Relaxed structures from a DFT study of La on Ge's site in GeSi3 (P-4m2)

They can include metastable forms and reference structures, such as a clean host or a free molecule. Learned potentials proposed many of the starting structures, and made any amorphous part.

A periodic cell (Ge23LaSi72, charge -1), relaxed in r2SCAN:
96
Lattice="7.7711 0 -10.9852 3.8855 11.6566 -5.4926 7.7711 3.8855 10.9852" pbc="T T T"
Si 9.772 9.666 -13.754
Si 9.689 7.78 -12.358
Si 9.713 11.632 -12.386
Si 13.57 11.589 -12.41
Ge 7.749 7.795 -10.956
Ge 11.65 7.758 -10.98
Ge 11.651 11.65 -10.976
Si 7.758 5.81 -9.595
Si 11.647 5.823 -9.577
Si 11.638 9.705 -9.578
Si 15.511 13.554 -9.628
Si 7.719 9.731 -9.549
Si 7.782 3.105 -8.752
Si 9.702 5.811 -8.253
Si 9.76 1.897 -8.218
Si 9.683 9.711 -8.25
Si 13.589 9.702 -8.244
Si 13.602 13.579 -8.239
Si 5.729 2.025 -8.087
Si 9.689 3.869 -6.902
Si 5.819 7.777 -6.91
Si 9.689 7.766 -6.925
Si 13.589 7.76 -6.904
Si 9.677 11.634 -6.876
Si 13.589 11.644 -6.89
Si 5.779 3.964 -6.798
Si 5.62 11.674 -6.771
Ge 7.768 3.88 -5.454
Ge 11.638 3.879 -5.485
Ge 7.761 7.76 -5.498
Ge 11.626 7.776 -5.533
Ge 7.691 11.632 -5.525
Ge 11.637 11.644 -5.498
Ge 15.542 11.642 -5.499
Ge 3.833 3.881 -5.417
Si 3.863 1.917 -4.076
Si 7.756 1.936 -4.062
Si 7.765 5.833 -4.067
Si 11.629 5.854 -4.129
Si 3.97 9.571 -4.092
Si 7.76 9.707 -4.091
Si 11.649 9.701 -4.098
Si 15.542 9.701 -4.093
Si 11.66 13.59 -4.093
Si 15.582 13.598 -4.104
Si 3.849 5.823 -4.049
Si 13.557 5.813 -2.819
Si 9.707 9.695 -2.757
Si 13.597 9.69 -2.759
Si 9.709 13.585 -2.756
Si 13.62 13.581 -2.769
Si 1.932 1.873 -2.733
Si 5.806 1.907 -2.735
Si 5.814 5.803 -2.736
Si 9.717 5.827 -2.746
Si 5.836 9.617 -2.724
Si 17.463 9.723 -2.723
Si 13.572 3.818 -1.627
Si 1.957 3.856 -1.44
Si 5.814 3.861 -1.402
Si 9.716 3.88 -1.406
Si 5.845 7.72 -1.359
Si 13.577 7.732 -1.431
Si 9.712 7.763 -1.395
Si 9.707 11.641 -1.417
Si 13.611 11.643 -1.418
Ge 11.701 3.863 -0.066
Ge 15.547 7.778 -0.071
Ge 3.872 3.872 0.002
Ge 7.768 3.866 -0.012
Ge 7.783 7.728 0.027
Ge 11.658 7.772 0.001
Ge 7.743 11.615 -0.04
Ge 11.661 11.645 -0.027
Ge 15.526 15.521 0.008
La 15.044 4.482 0.672
Si 3.891 1.913 1.383
Si 7.78 5.795 1.419
Si 11.667 5.817 1.389
Si 7.762 9.693 1.399
Si 11.656 9.721 1.403
Si 11.659 13.577 1.392
Si 5.824 5.804 2.747
Si 9.705 9.684 2.736
Si 13.595 9.722 2.744
Si 9.676 13.509 2.657
Si 9.723 5.79 2.752
Si 13.558 13.657 2.801
Si 5.813 3.869 4.094
Si 9.711 3.854 4.093
Si 9.713 7.751 4.089
Si 9.707 11.625 4.075
Ge 7.76 3.869 5.488
Ge 7.763 7.755 5.479
Ge 11.649 11.578 5.469
Si 7.772 5.822 6.887

A periodic cell (Ge11LaSi36, charge -1), relaxed in r2SCAN:
48
Lattice="-3.8855 -7.7711 -5.4926 3.8855 -7.7711 5.4926 -7.7711 3.8855 5.4926" pbc="T T T"
Si -5.735 -5.723 -2.707
Si -1.889 -11.623 -1.421
Si -5.784 -7.659 -1.375
Si -1.885 -7.726 -1.401
Si -1.97 -3.881 -1.427
Si -5.814 -3.803 -1.374
La -0.659 -0.815 -0.115
Ge -3.806 -11.614 0.018
Ge -7.733 -7.723 0.02
Ge -3.821 -7.734 0.019
Ge -3.864 -3.856 0.04
Ge -7.761 -3.822 0.015
Si 0.017 -13.777 1.355
Si 0.019 -9.807 1.351
Si -3.816 -9.675 1.422
Si -7.717 -5.768 1.402
Si -3.822 -5.804 1.435
Si 0.072 -5.845 1.392
Si -7.748 -1.891 1.417
Si -3.865 -1.919 1.443
Si 0.027 -2.932 2.103
Si -9.71 -1.931 2.727
Si -5.753 -9.659 2.761
Si -1.867 -9.666 2.767
Si -9.626 -5.778 2.772
Si -5.78 -5.779 2.771
Si -1.852 -5.77 2.763
Si -5.811 -1.879 2.776
Si -1.958 -1.857 2.829
Si 0.938 -7.718 3.358
Si -5.799 -7.732 4.11
Si -1.86 -7.714 4.091
Si -5.766 -3.834 4.101
Si -1.866 -3.838 4.107
Si -5.764 0.099 4.055
Si -5.88 -11.536 4.167
Ge -7.754 -0.063 5.394
Ge -7.744 -7.911 5.501
Ge -3.843 -7.723 5.498
Ge -7.704 -3.933 5.5
Ge -3.826 -3.859 5.52
Ge 0.011 -7.709 5.604
Si -3.833 -5.795 6.924
Si -3.809 -1.907 6.895
Si 0.074 -5.738 6.961
Si -5.838 -5.871 8.183
Si -5.756 -1.845 8.188
Si -1.879 -5.698 8.267

A periodic cell (Ge11LaSi36, charge +1), relaxed in r2SCAN:
48
Lattice="-3.8855 -7.7711 -5.4926 3.8855 -7.7711 5.4926 -7.7711 3.8855 5.4926" pbc="T T T"
La -3.666 -7.625 -4.51
Si -5.869 -5.794 -2.723
Si -1.947 -11.742 -1.415
Si -5.758 -7.787 -1.427
Si -1.919 -7.78 -1.435
Si -5.835 -3.862 -1.381
Si -1.897 -3.825 -1.372
Ge -3.832 -7.788 -0.016
Ge -7.821 -3.888 -0.035
Ge -3.859 -3.899 -0.013
Si -7.751 -5.855 1.341
Si -7.752 -1.929 1.344
Si -3.873 -1.947 1.343
Si 0.056 -9.797 1.399
Si -3.839 -9.729 1.366
Si 0.057 -5.892 1.391
Si -3.845 -5.839 1.371
Si 0.025 -2.595 1.705
Si 0.036 -12.68 1.935
Si -5.783 -9.752 2.676
Si -1.91 -9.731 2.72
Si -5.802 -5.845 2.688
Si -1.902 -5.846 2.717
Si -5.809 -1.969 2.697
Si -9.635 -5.906 2.782
Si -1.972 -1.991 2.753
Si -9.593 -1.857 2.814
Si -5.891 -11.656 4.024
Si -5.75 -7.802 3.991
Si -5.793 -3.914 4.04
Si -5.755 -0.017 4
Si -1.896 -7.789 4.053
Si -1.932 -3.935 4.102
Si 2.15 -7.797 4.174
Ge -7.712 -7.801 5.321
Ge -3.853 -7.77 5.439
Ge 0.082 -7.791 5.405
Ge -7.689 -0.109 5.38
Ge -3.855 -0.036 5.445
Ge -7.712 -3.933 5.473
Ge -3.88 -3.914 5.485
Ge 0.019 -3.907 5.488
Si 0.011 -5.873 6.838
Si -3.863 -5.864 6.867
Si -3.863 -1.965 6.864
Si -1.912 -5.824 8.197
Si -5.782 -2.033 8.248
Si -5.765 -5.789 8.254

A periodic cell (Ge23LaSi72, charge +1), relaxed in r2SCAN:
96
Lattice="7.7711 0 -10.9852 3.8855 11.6566 -5.4926 7.7711 3.8855 10.9852" pbc="T T T"
La 11.666 11.673 -15.487
Si 9.738 11.672 -12.364
Si 13.576 11.665 -12.375
Si 9.71 7.738 -12.335
Ge 7.758 7.817 -10.962
Ge 11.663 7.772 -10.955
Ge 11.662 11.663 -10.949
Si 11.668 5.83 -9.561
Si 7.787 5.86 -9.583
Si 7.772 9.743 -9.559
Si 11.66 9.718 -9.556
Si 15.552 13.602 -9.565
Si 7.776 2.72 -9.177
Si 9.778 2.01 -8.172
Si 5.836 5.825 -8.249
Si 9.725 5.834 -8.226
Si 9.712 9.726 -8.225
Si 13.607 9.716 -8.226
Si 5.83 9.759 -8.235
Si 13.612 13.601 -8.223
Si 5.881 7.792 -6.939
Si 9.725 7.784 -6.887
Si 13.603 7.776 -6.886
Si 9.715 11.662 -6.873
Si 13.604 11.661 -6.884
Si 5.818 3.938 -6.833
Si 9.744 3.94 -6.815
Si 5.702 11.664 -6.848
Ge 7.776 3.892 -5.456
Ge 7.782 7.764 -5.489
Ge 11.665 7.776 -5.484
Ge 15.547 11.649 -5.484
Ge 7.725 11.661 -5.532
Ge 11.66 11.666 -5.489
Ge 11.692 3.906 -5.439
Si 3.883 1.935 -4.063
Si 7.776 1.954 -4.056
Si 3.893 5.8 -4.092
Si 7.783 5.841 -4.064
Si 11.677 5.857 -4.057
Si 7.777 9.724 -4.111
Si 11.65 9.728 -4.092
Si 15.542 9.711 -4.087
Si 11.654 13.607 -4.084
Si 15.523 13.612 -4.11
Si 3.866 8.976 -3.685
Si 1.951 5.835 -2.759
Si 13.592 9.727 -2.755
Si 1.943 1.902 -2.742
Si 5.825 1.938 -2.729
Si 5.833 5.825 -2.739
Si 9.728 5.83 -2.729
Si 13.615 5.799 -2.726
Si 5.882 9.661 -2.684
Si 9.709 9.713 -2.743
Si 13.597 13.603 -2.742
Si 17.411 13.566 -2.687
Si 1.999 3.877 -1.45
Si 5.834 3.887 -1.392
Si 9.717 3.891 -1.387
Si 13.717 3.886 -1.36
Si 9.719 7.775 -1.393
Si 13.563 7.776 -1.437
Si 9.715 11.659 -1.407
Si 13.6 11.665 -1.4
Si 5.852 7.73 -1.337
Ge 15.555 7.914 -0.147
Ge 3.893 3.897 0.006
Ge 7.776 3.889 0.008
Ge 11.7 3.885 -0.042
Ge 7.803 7.756 0.039
Ge 11.661 7.785 0.007
Ge 7.78 11.664 -0.004
Ge 11.657 11.666 -0.002
Si 3.895 1.943 1.388
Si 7.785 5.819 1.429
Si 11.653 5.828 1.381
Si 7.765 9.719 1.402
Si 11.66 9.73 1.401
Si 11.66 13.603 1.408
Si 9.713 9.711 2.737
Si 5.827 1.948 2.755
Si 5.84 5.826 2.764
Si 9.732 5.822 2.758
Si 13.544 5.891 2.804
Si 9.723 13.628 2.755
Si 5.834 3.889 4.107
Si 9.718 3.887 4.096
Si 9.712 7.773 4.092
Si 9.68 11.664 4.057
Ge 11.666 11.53 5.359
Ge 7.78 3.888 5.502
Ge 11.652 3.891 5.495
Ge 11.634 7.739 5.52
Ge 7.775 7.766 5.495
Si 7.774 5.836 6.903

A periodic cell (Ge11LaSi36, charge +1), relaxed in r2SCAN:
48
Lattice="-3.8855 -7.7711 -5.4926 3.8855 -7.7711 5.4926 -7.7711 3.8855 5.4926" pbc="T T T"
Si -5.795 -5.832 -2.741
Si -1.955 -11.632 -1.435
Si -5.79 -7.79 -1.413
Si -1.914 -7.803 -1.424
Si -5.802 -3.856 -1.407
Si -1.865 -3.85 -1.34
Ge -3.885 -11.611 -0.032
Ge -7.744 -7.746 -0.021
Ge -3.845 -7.738 -0.022
Ge -7.782 -3.874 -0.029
Ge -3.852 -3.852 -0.009
Si -0.033 -5.687 1.272
Si 0.004 -1.729 1.349
Si -3.867 -9.67 1.374
Si -7.759 -5.81 1.375
Si -3.863 -5.802 1.375
Si -7.72 -1.909 1.353
Si -3.844 -1.937 1.42
Si 0.069 -9.559 1.464
Si 0.139 -13.105 1.736
Si -5.794 -9.735 2.737
Si -1.928 -9.707 2.728
Si -9.721 -5.817 2.682
Si -5.813 -5.809 2.713
Si -1.916 -5.795 2.709
Si -5.807 -1.907 2.728
Si -1.879 -1.948 2.732
Si -9.553 -1.919 2.838
Si 1.016 -7.86 3.332
Si -5.8 -7.753 4.048
Si -1.95 -7.754 4.034
Si -5.804 -3.863 4.043
Si -5.815 -11.679 4.056
Si -1.946 -3.873 4.07
Si -5.785 0.043 4.051
La 3.163 -7.114 5.153
Ge -7.754 -7.672 5.449
Ge -7.736 -3.788 5.446
Ge -0.053 -7.788 5.499
Ge -3.878 -7.745 5.452
Ge -3.878 -3.87 5.467
Ge -7.692 0.2 5.493
Si -3.793 -5.814 6.834
Si 0.064 -5.784 6.832
Si -3.854 -1.935 6.866
Si -5.894 -1.866 8.083
Si -5.704 -5.929 8.185
Si -1.855 -5.809 8.195

A periodic cell (Ge23LaSi72, charge +1), relaxed in r2SCAN:
96
Lattice="7.7711 0 -10.9852 3.8855 11.6566 -5.4926 7.7711 3.8855 10.9852" pbc="T T T"
Si 9.767 9.702 -13.746
Si 9.715 7.784 -12.387
Si 9.727 11.644 -12.388
Si 13.597 11.622 -12.393
Ge 7.807 3.981 -10.982
Ge 7.782 7.813 -10.995
Ge 11.66 7.793 -10.992
Ge 11.665 11.673 -10.987
Si 11.671 5.855 -9.587
Si 7.772 9.743 -9.582
Si 11.66 9.734 -9.585
Si 15.53 13.557 -9.633
Si 7.779 5.91 -9.55
Si 7.898 2.477 -9.118
Si 9.714 9.747 -8.25
Si 13.607 9.72 -8.25
Si 13.606 13.592 -8.253
Si 5.812 1.984 -8.165
Si 5.827 5.865 -8.231
Si 9.739 5.85 -8.231
Si 5.847 9.756 -8.225
Si 9.891 1.967 -8.116
Si 5.824 3.952 -6.859
Si 5.822 7.808 -6.893
Si 9.705 7.808 -6.91
Si 13.609 7.781 -6.907
Si 5.732 11.667 -6.851
Si 9.703 11.674 -6.881
Si 13.6 11.658 -6.902
Si 9.767 3.944 -6.834
Ge 3.899 0.018 -5.494
Ge 3.883 3.911 -5.469
Ge 7.788 3.91 -5.481
Ge 11.705 3.909 -5.457
Ge 3.895 7.813 -5.473
Ge 7.769 7.796 -5.501
Ge 11.651 7.809 -5.533
Ge 7.729 11.667 -5.519
Ge 11.661 11.664 -5.499
Ge 15.54 11.651 -5.504
Si 3.9 1.966 -4.092
Si 7.773 1.959 -4.092
Si 3.888 5.864 -4.088
Si 7.766 5.862 -4.09
Si 11.634 5.887 -4.113
Si 7.766 9.74 -4.099
Si 11.665 9.724 -4.093
Si 15.567 9.707 -4.102
Si 3.906 9.8 -4.132
Si 11.68 13.608 -4.101
Si 15.583 13.583 -4.089
Si 9.709 5.851 -2.75
Si 13.598 5.901 -2.83
Si 5.815 9.705 -2.78
Si 9.714 9.721 -2.768
Si 13.626 9.702 -2.768
Si 13.622 13.596 -2.765
Si 1.977 1.912 -2.74
Si 5.834 1.949 -2.746
Si 1.951 5.839 -2.742
Si 5.825 5.85 -2.744
Si 12.939 3.814 -1.988
Si 1.975 3.88 -1.419
Si 5.812 3.9 -1.417
Si 9.645 3.896 -1.433
Si 5.833 7.794 -1.403
Si 9.702 7.791 -1.41
Si 13.599 7.779 -1.375
Si 13.623 11.65 -1.422
Si 9.725 11.659 -1.422
Ge 3.89 3.906 0.006
Ge 7.734 3.893 -0.004
Ge 11.564 3.874 -0.009
La 14.815 4.524 -0.041
Ge 7.77 7.774 0
Ge 11.641 7.805 -0.01
Ge 7.771 11.618 -0.041
Ge 11.676 11.659 -0.032
Si 3.936 1.954 1.38
Si 7.786 5.834 1.398
Si 11.685 5.863 1.378
Si 7.784 9.714 1.405
Si 11.669 9.743 1.401
Si 11.715 13.599 1.372
Si 9.738 13.438 2.633
Si 5.859 1.949 2.738
Si 5.841 5.837 2.741
Si 9.736 5.805 2.738
Si 9.727 9.697 2.74
Si 5.843 3.896 4.081
Si 9.738 3.874 4.085
Si 9.741 7.759 4.08
Si 9.731 11.617 4.115
Ge 7.784 3.889 5.475
Ge 7.788 7.768 5.471
Si 7.821 5.832 6.88

A periodic cell (Ge23LaSi72, atomic moments summing to 0.5 μB), relaxed in r2SCAN:
96
Lattice="7.7711 0 -10.9852 3.8855 11.6566 -5.4926 7.7711 3.8855 10.9852" pbc="T T T"
Si 9.695 7.734 -12.362
Si 9.706 11.709 -12.369
Si 13.59 11.686 -12.393
Ge 11.66 7.772 -10.988
Ge 11.655 11.663 -10.983
Ge 7.765 3.861 -10.947
Si 7.767 1.836 -9.664
Si 7.761 5.816 -9.559
Si 11.664 5.834 -9.58
Si 7.828 9.682 -9.649
Si 11.668 9.72 -9.583
Si 15.547 13.596 -9.592
Si 5.87 1.946 -8.28
Si 9.658 1.967 -8.256
Si 9.726 9.706 -8.251
Si 9.718 5.82 -8.241
Si 13.61 9.718 -8.248
Si 6.853 11.709 -7.651
Si 5.854 3.881 -6.923
Si 9.734 3.888 -6.888
Si 5.844 7.778 -6.88
Si 9.735 7.772 -6.911
Si 13.605 7.779 -6.903
Si 9.763 11.663 -6.916
Si 13.628 11.662 -6.901
La 4.721 11.076 -5.73
Ge 3.918 3.868 -5.536
Ge 7.783 3.889 -5.504
Ge 11.668 3.891 -5.486
Ge 7.799 7.758 -5.499
Ge 11.662 7.773 -5.503
Ge 11.7 11.655 -5.499
Ge 15.559 11.66 -5.494
Ge 7.881 11.678 -5.446
Si 3.867 1.957 -4.08
Si 7.78 1.96 -4.086
Si 3.907 5.779 -4.097
Si 7.787 5.823 -4.083
Si 11.664 5.844 -4.094
Si 7.763 9.695 -4.085
Si 11.665 9.716 -4.097
Si 15.545 9.718 -4.095
Si 11.655 13.604 -4.098
Si 15.517 13.615 -4.105
Si 3.769 9.341 -3.716
Si 5.831 1.959 -2.755
Si 5.843 5.825 -2.753
Si 13.589 13.597 -2.753
Si 9.728 1.948 -2.746
Si 9.73 5.828 -2.747
Si 13.581 5.812 -2.742
Si 5.839 9.691 -2.686
Si 9.72 9.718 -2.746
Si 13.603 9.7 -2.749
Si 17.34 13.596 -2.623
Si 1.93 3.928 -1.37
Si 5.845 3.893 -1.4
Si 9.745 3.89 -1.392
Si 13.695 3.917 -1.366
Si 5.858 7.744 -1.369
Si 9.724 7.773 -1.4
Si 13.62 7.763 -1.402
Si 13.601 11.649 -1.413
Si 9.711 11.668 -1.407
Ge 3.895 3.893 -0.008
Ge 7.794 3.891 -0.004
Ge 11.71 3.896 -0.019
Ge 7.8 7.757 0.022
Ge 11.673 7.765 -0.006
Ge 15.539 11.596 -0.01
Ge 7.765 11.658 -0.016
Ge 11.66 11.659 -0.008
Si 3.863 1.982 1.434
Si 7.791 5.823 1.419
Si 11.675 5.829 1.403
Si 7.777 9.723 1.397
Si 11.652 9.718 1.396
Si 11.638 13.613 1.4
Si 13.654 13.527 2.636
Si 5.83 1.951 2.74
Si 5.839 5.829 2.744
Si 9.736 5.828 2.745
Si 9.716 9.72 2.741
Si 13.589 9.709 2.743
Si 9.695 13.648 2.754
Si 5.835 3.893 4.094
Si 9.717 3.889 4.079
Si 9.725 7.779 4.084
Si 9.707 11.68 4.072
Ge 7.785 3.893 5.486
Ge 11.645 3.896 5.485
Ge 7.777 7.776 5.48
Ge 11.637 11.609 5.496
Si 7.734 5.841 6.886
Si 9.666 5.926 8.217
Si 9.726 9.714 8.217

A periodic cell (Ge23LaSi72, atomic moments summing to 0.4 μB), relaxed in r2SCAN:
96
Lattice="7.7711 0 -10.9852 3.8855 11.6566 -5.4926 7.7711 3.8855 10.9852" pbc="T T T"
Si 9.694 7.729 -12.36
Si 9.713 11.702 -12.388
Si 13.589 11.684 -12.395
Ge 11.66 7.768 -10.984
Ge 11.653 11.659 -10.983
Ge 7.76 3.854 -10.94
Si 7.781 1.826 -9.66
Si 7.823 9.684 -9.65
Si 7.76 5.808 -9.564
Si 11.661 5.828 -9.577
Si 11.672 9.713 -9.585
Si 15.549 13.596 -9.595
Si 5.877 1.956 -8.283
Si 9.668 1.971 -8.251
Si 9.726 9.714 -8.254
Si 9.713 5.826 -8.237
Si 13.614 9.723 -8.242
Si 6.85 11.708 -7.646
Si 5.845 3.88 -6.917
Si 9.734 3.89 -6.887
Si 5.847 7.779 -6.878
Si 9.73 7.777 -6.913
Si 13.607 7.779 -6.905
Si 9.777 11.661 -6.915
Si 13.642 11.667 -6.904
La 4.705 11.083 -5.744
Ge 7.78 3.89 -5.505
Ge 11.667 3.896 -5.483
Ge 7.798 7.76 -5.493
Ge 11.661 7.778 -5.505
Ge 7.89 11.678 -5.45
Ge 11.712 11.659 -5.5
Ge 15.568 11.655 -5.486
Si 3.874 1.953 -4.085
Si 7.78 1.953 -4.094
Si 3.9 5.782 -4.096
Si 7.779 5.818 -4.087
Si 11.662 5.846 -4.096
Si 7.765 9.695 -4.086
Si 11.659 9.716 -4.102
Si 15.54 9.709 -4.09
Si 11.652 13.598 -4.097
Si 15.511 13.61 -4.104
Si 3.777 9.345 -3.721
Si 5.835 1.955 -2.755
Si 9.726 1.953 -2.752
Si 5.838 5.832 -2.749
Si 9.724 5.829 -2.75
Si 13.579 5.822 -2.741
Si 5.842 9.693 -2.684
Si 9.721 9.723 -2.74
Si 13.593 9.71 -2.745
Si 13.584 13.602 -2.748
Si 17.342 13.587 -2.63
Si 1.924 3.915 -1.369
Si 5.847 3.889 -1.406
Si 9.739 3.889 -1.399
Si 13.676 3.921 -1.37
Si 5.859 7.745 -1.366
Si 9.725 7.77 -1.404
Si 13.62 7.768 -1.404
Si 9.709 11.668 -1.404
Si 13.6 11.654 -1.41
Ge 3.896 3.896 -0.01
Ge 7.79 3.886 -0.003
Ge 11.698 3.895 -0.016
Ge 7.803 7.759 0.025
Ge 11.674 7.771 -0.004
Ge 15.537 11.594 -0.004
Ge 7.761 11.658 -0.012
Ge 11.659 11.655 -0.003
Si 3.865 1.978 1.425
Si 7.787 5.815 1.414
Si 11.676 5.826 1.402
Si 7.78 9.72 1.398
Si 11.658 9.714 1.4
Si 11.637 13.608 1.397
Si 13.653 13.532 2.641
Si 5.826 1.95 2.743
Si 5.838 5.831 2.747
Si 9.733 5.832 2.743
Si 9.72 9.727 2.745
Si 13.592 9.715 2.752
Si 9.697 13.652 2.755
Si 5.833 3.89 4.092
Si 9.726 3.891 4.081
Si 9.723 7.779 4.078
Si 9.716 11.685 4.071
Ge 7.785 3.893 5.485
Ge 11.66 3.9 5.485
Ge 7.779 7.776 5.481
Ge 11.68 7.755 5.455
Ge 11.644 11.616 5.498
Si 7.733 5.837 6.883
Si 9.673 5.925 8.206
Si 9.72 9.71 8.226

A periodic cell (Ge23LaSi72, atomic moments summing to 0.5 μB), relaxed in r2SCAN:
96
Lattice="7.7711 0 -10.9852 3.8855 11.6566 -5.4926 7.7711 3.8855 10.9852" pbc="T T T"
Si 9.715 11.648 -12.37
Si 13.568 11.634 -12.39
Si 9.676 7.743 -12.326
Ge 11.65 7.765 -10.976
Ge 11.648 11.656 -10.961
La 7.492 0.324 -10.06
Si 7.754 5.769 -9.597
Si 11.649 5.827 -9.575
Si 7.731 9.726 -9.553
Si 11.641 9.707 -9.569
Si 15.529 13.588 -9.595
Si 7.771 3.034 -8.86
Si 9.699 5.819 -8.253
Si 9.772 1.945 -8.202
Si 9.688 9.717 -8.245
Si 13.59 9.707 -8.235
Si 5.8 9.773 -8.198
Si 13.602 13.591 -8.233
Si 9.703 3.898 -6.879
Si 5.844 7.779 -6.934
Si 9.692 7.771 -6.916
Si 13.587 7.765 -6.894
Si 9.695 11.646 -6.883
Si 13.588 11.653 -6.889
Si 5.769 3.948 -6.8
Si 5.645 11.662 -6.768
Ge 7.76 3.884 -5.466
Ge 11.648 3.891 -5.474
Ge 7.761 7.758 -5.498
Ge 11.629 7.776 -5.517
Ge 7.716 11.646 -5.534
Ge 15.534 11.644 -5.492
Ge 11.641 11.654 -5.497
Si 3.856 1.907 -4.059
Si 7.76 1.948 -4.062
Si 3.855 5.796 -4.064
Si 7.765 5.832 -4.073
Si 11.634 5.852 -4.108
Si 7.771 9.716 -4.111
Si 11.641 9.714 -4.099
Si 15.531 9.706 -4.088
Si 11.65 13.598 -4.091
Si 15.538 13.605 -4.11
Si 3.887 9.216 -3.868
Si 13.566 5.814 -2.793
Si 9.702 9.703 -2.752
Si 13.583 9.709 -2.756
Si 13.597 13.591 -2.754
Si 5.81 1.922 -2.736
Si 5.812 5.814 -2.747
Si 9.711 5.826 -2.742
Si 5.861 9.661 -2.721
Si 17.465 9.718 -2.736
Si 17.441 13.542 -2.708
Si 9.705 13.594 -2.75
Si 13.671 3.886 -1.478
Si 1.963 3.854 -1.446
Si 5.815 3.876 -1.4
Si 9.715 3.885 -1.395
Si 5.834 7.733 -1.368
Si 13.552 7.749 -1.445
Si 9.703 7.767 -1.395
Si 9.706 11.65 -1.413
Si 13.596 11.654 -1.405
Ge 11.707 3.879 -0.053
Ge 15.53 7.763 -0.12
Ge 3.872 3.883 -0.001
Ge 7.766 3.878 -0.005
Ge 7.774 7.746 0.023
Ge 11.648 7.777 0.003
Ge 7.76 11.642 -0.019
Ge 11.648 11.657 -0.009
Ge 15.501 11.661 0.047
Ge 15.52 15.524 0.008
Si 3.895 1.925 1.381
Si 7.769 5.81 1.419
Si 11.655 5.821 1.387
Si 7.754 9.705 1.4
Si 11.645 9.725 1.406
Si 11.654 13.591 1.408
Si 9.695 9.701 2.737
Si 13.587 9.703 2.742
Si 9.696 13.59 2.719
Si 5.821 5.814 2.754
Si 9.717 5.811 2.753
Si 13.504 5.907 2.868
Si 5.816 3.877 4.1
Si 9.707 3.873 4.091
Si 9.701 7.765 4.092
Si 9.68 11.652 4.063
Ge 11.648 11.514 5.394
Ge 7.763 3.875 5.494
Ge 7.76 7.761 5.488
Ge 11.595 7.738 5.561
Si 7.767 5.825 6.894
Si 9.695 5.753 8.262

A periodic cell (Ge11LaSi36, atomic moments summing to 0.5 μB), relaxed in r2SCAN:
48
Lattice="-3.8855 -7.7711 -5.4926 3.8855 -7.7711 5.4926 -7.7711 3.8855 5.4926" pbc="T T T"
La -4.256 -7.382 -4.635
Si -5.875 -5.747 -2.587
Si -1.953 -11.774 -1.417
Si -5.757 -7.802 -1.379
Si -1.911 -7.847 -1.401
Si -1.949 -3.9 -1.401
Si -5.859 -3.837 -1.267
Ge -3.848 -11.694 0.034
Ge -3.822 -7.813 0.034
Ge -7.84 -3.906 0.041
Ge -3.852 -3.917 0.054
Si 0.016 -5.909 1.347
Si 0.01 -9.876 1.365
Si -3.848 -9.753 1.427
Si -7.733 -5.874 1.403
Si -3.837 -5.868 1.429
Si -7.74 -1.966 1.409
Si -3.825 -1.964 1.408
Si 0.082 -2.35 1.538
Si 0.058 -12.536 2.14
Si -5.791 -5.883 2.747
Si -5.783 -1.979 2.744
Si -5.788 -9.818 2.764
Si -1.902 -9.751 2.77
Si -9.645 -5.936 2.794
Si -1.885 -5.854 2.755
Si -9.625 -1.975 2.81
Si -1.901 -2.014 2.789
Si 2.026 -7.844 3.944
Si -5.755 -7.85 4.043
Si -1.884 -7.796 4.092
Si -5.788 -3.935 4.076
Si -1.913 -3.94 4.134
Si -5.782 -0.035 4.063
Si -5.98 -11.679 4.214
Ge -7.739 -7.908 5.366
Ge -7.747 -0.122 5.416
Ge -3.841 -7.81 5.486
Ge 0.098 -7.803 5.456
Ge -7.727 -3.981 5.492
Ge -3.867 -3.941 5.515
Ge -3.855 -0.048 5.492
Si -3.841 -5.89 6.901
Si 0.027 -5.865 6.917
Si -3.841 -1.99 6.895
Si -5.82 -5.901 8.18
Si -5.835 -2.008 8.172
Si -1.923 -5.816 8.298
